Relaxed structures: Fm-3m Rh(111) on P6/mmm LaCu2(0001)

7 cells of Rh(111) on 3 of LaCu2(0001), with [12-3] along [1-100]; the film is strained by +4.5% and +4.5% in the plane and −2.4% along its normal. The learned potential PET-MAD placed the film on the substrate, for up to three pairs of terminations. DFT then relaxed up to 6 Å on each side of the interface, with the rest of the substrate held and the rest of the film rigid, and the same atoms of each slab alone.

The interface (Cu18La9Rh42), relaxed in r2SCAN+rVV10:
69
Lattice="0 7.4189 0 -6.425 -3.7095 0 0 0 35.84" pbc="T T F"
La -4.281 -0.006 7.101
La -6.423 3.703 7.101
La -2.14 3.703 7.101
Cu -6.423 -1.24 8.737
Cu -6.421 1.233 8.734
Cu -2.138 1.233 8.734
Cu -4.281 2.469 8.737
Cu -4.279 4.942 8.734
Cu -2.139 6.179 8.737
La -4.29 -0.006 10.693
La -2.148 3.703 10.693
La -0.007 7.413 10.693
Cu -2.153 -1.242 12.583
Cu -2.155 1.227 12.582
Cu -4.303 2.46 12.579
Cu -0.009 2.456 12.583
Cu -4.289 4.933 12.581
Cu -0.014 4.927 12.581
La -4.302 -0.015 14.527
La -2.158 3.691 14.478
La -0.016 7.396 14.488
Cu -4.608 -2.43 16.27
Cu -2.06 0.917 16.271
Cu -6.248 1.443 16.275
Cu -3.996 2.427 16.276
Cu -0.149 2.727 16.273
Cu -2.35 5.906 16.273
Rh -4.311 -0.044 18.08
Rh -6.161 -2.234 18.306
Rh -1.484 -0.549 18.309
Rh -2.456 2.143 18.314
Rh -5.278 2.652 18.313
Rh -0.7 4.179 18.311
Rh -3.345 4.675 18.307
Rh -3.113 -1.079 20.34
Rh -5.808 -0.563 20.343
Rh -4.013 1.514 20.343
Rh -1.258 1.027 20.409
Rh -2.17 3.672 20.416
Rh -4.916 4.201 20.406
Rh -0.337 5.781 20.408
Rh -4.617 -1.623 22.503
Rh -2.785 0.478 22.502
Rh -5.525 1.014 22.503
Rh -0.92 2.614 22.505
Rh -3.705 3.111 22.503
Rh -1.881 5.276 22.505
Rh -0.025 7.377 22.517
Rh -6.148 -2.158 24.659
Rh -1.558 -0.568 24.659
Rh -4.312 -0.038 24.659
Rh -2.476 2.082 24.659
Rh -5.23 2.612 24.659
Rh -0.64 4.201 24.659
Rh -3.394 4.731 24.659
Rh -3.092 -1.102 26.778
Rh -5.846 -0.572 26.778
Rh -1.256 1.018 26.778
Rh -4.01 1.548 26.778
Rh -2.174 3.668 26.778
Rh -4.928 4.198 26.778
Rh -0.339 5.787 26.778
Rh -4.618 -1.631 28.84
Rh -2.782 0.489 28.84
Rh -5.536 1.018 28.84
Rh -0.947 2.608 28.84
Rh -3.7 3.138 28.84
Rh -1.865 5.258 28.84
Rh -0.029 7.378 28.84

The strained slab of Fm-3m Rh(111) alone (Rh42), relaxed in r2SCAN+rVV10:
42
Lattice="0 7.4189 0 -6.425 -3.7095 0 0 0 24" pbc="T T F"
Rh -6.151 -2.182 6.742
Rh -1.562 -0.593 6.742
Rh -4.316 -0.063 6.742
Rh -2.48 2.057 6.742
Rh -5.233 2.587 6.742
Rh -0.644 4.177 6.742
Rh -3.398 4.707 6.742
Rh -3.095 -1.121 8.804
Rh -5.848 -0.591 8.804
Rh -1.259 0.999 8.804
Rh -4.012 1.528 8.804
Rh -2.177 3.648 8.804
Rh -4.93 4.178 8.804
Rh -0.341 5.768 8.804
Rh -4.623 -1.65 10.921
Rh -2.788 0.47 10.921
Rh -5.541 1 10.921
Rh -0.952 2.59 10.921
Rh -3.705 3.12 10.921
Rh -1.87 5.239 10.921
Rh -0.034 7.359 10.921
Rh -6.152 -2.179 13.077
Rh -1.562 -0.589 13.077
Rh -4.316 -0.059 13.077
Rh -2.48 2.061 13.077
Rh -5.234 2.591 13.077
Rh -0.644 4.181 13.077
Rh -3.398 4.711 13.077
Rh -3.096 -1.122 15.196
Rh -5.85 -0.592 15.196
Rh -1.26 0.997 15.196
Rh -4.014 1.527 15.196
Rh -2.178 3.647 15.196
Rh -4.932 4.177 15.196
Rh -0.343 5.767 15.196
Rh -4.622 -1.652 17.258
Rh -2.786 0.468 17.258
Rh -5.54 0.998 17.258
Rh -0.951 2.587 17.258
Rh -3.704 3.117 17.258
Rh -1.869 5.237 17.258
Rh -0.033 7.357 17.258

The interface (Cu18La9Rh42), relaxed in r2SCAN+rVV10:
69
Lattice="0 7.4189 0 -6.425 -3.7095 0 0 0 35.84" pbc="T T F"
Cu -4.278 -2.464 6.781
Cu -6.42 -1.229 6.778
Cu -2.137 -1.229 6.778
Cu -6.42 1.245 6.781
Cu -2.136 1.245 6.781
Cu -4.278 2.481 6.778
La -6.419 -3.705 8.537
La -4.277 0.005 8.537
La -2.136 3.714 8.537
Cu -4.282 -2.47 10.46
Cu -2.143 -1.233 10.462
Cu -6.424 1.24 10.46
Cu -2.141 1.24 10.46
Cu -4.284 2.476 10.462
Cu -0.001 2.476 10.462
La -4.307 0.001 12.363
La -0.025 0.001 12.367
La -2.163 3.706 12.356
Cu -4.33 -2.465 14.213
Cu -2.178 -1.237 14.214
Cu -2.194 1.224 14.222
Cu -4.342 2.478 14.218
Cu -0.048 2.461 14.222
Cu -0.035 4.939 14.219
La -2.205 3.701 16.205
La -4.356 0.001 16.299
La -0.099 -0.009 16.343
Rh -3.276 -1.114 18.477
Rh -6.11 -0.588 18.464
Rh -1.555 1.079 18.474
Rh -4.257 1.623 18.471
Rh -5.084 4.25 18.494
Rh -0.573 5.719 18.479
Rh -2.411 3.685 18.61
Rh -4.861 -1.602 20.636
Rh -0.28 -0.026 20.608
Rh -3.034 0.504 20.628
Rh -5.773 1.02 20.622
Rh -1.169 2.589 20.677
Rh -3.976 3.15 20.691
Rh -2.087 5.304 20.686
Rh -6.375 -2.165 22.759
Rh -1.802 -0.535 22.759
Rh -4.558 -0.026 22.756
Rh -2.721 2.093 22.757
Rh -5.495 2.613 22.756
Rh -0.881 4.21 22.756
Rh -3.638 4.744 22.758
Rh -3.334 -1.083 24.91
Rh -6.088 -0.553 24.91
Rh -1.498 1.037 24.91
Rh -4.252 1.567 24.91
Rh -2.416 3.687 24.91
Rh -5.17 4.216 24.91
Rh -0.581 5.806 24.91
Rh -4.868 -1.616 27.029
Rh -0.279 -0.027 27.029
Rh -3.032 0.503 27.029
Rh -5.786 1.033 27.029
Rh -1.197 2.623 27.029
Rh -3.95 3.153 27.029
Rh -2.114 5.273 27.029
Rh -6.394 -2.146 29.091
Rh -1.805 -0.556 29.091
Rh -4.558 -0.026 29.091
Rh -2.723 2.093 29.091
Rh -5.476 2.623 29.091
Rh -0.887 4.213 29.091
Rh -3.64 4.743 29.091
